Relaxed crystal structures

MnTiO4 (Pmn21), relaxed in r2SCAN:
{"group": "Pmn2_1", "cell": {"a": 2.91, "b": 8.991, "c": 4.493}, "sites": [["Mn", "2a", 0, 0.8814, 0], ["Ti", "2a", 0, 0.3687, -0.0004], ["O", "2a", 0, 0.0238, 0.309], ["O", "2a", 0, 0.7309, 0.7052], ["O", "2a", 0, 0.5318, 0.3049], ["O", "2a", 0, 0.2143, 0.689]]}

TiVO4 (Pmn21), relaxed in r2SCAN:
{"group": "Pmn2_1", "cell": {"a": 2.953, "b": 9.088, "c": 4.533}, "sites": [["V", "2a", 0, 0.8792, 0.978], ["Ti", "2a", 0, 0.3733, 0.971], ["O", "2a", 0, 0.0246, 0.2403], ["O", "2a", 0, 0.7283, 0.6556], ["O", "2a", 0, 0.5283, 0.2655], ["O", "2a", 0, 0.2209, 0.646]]}
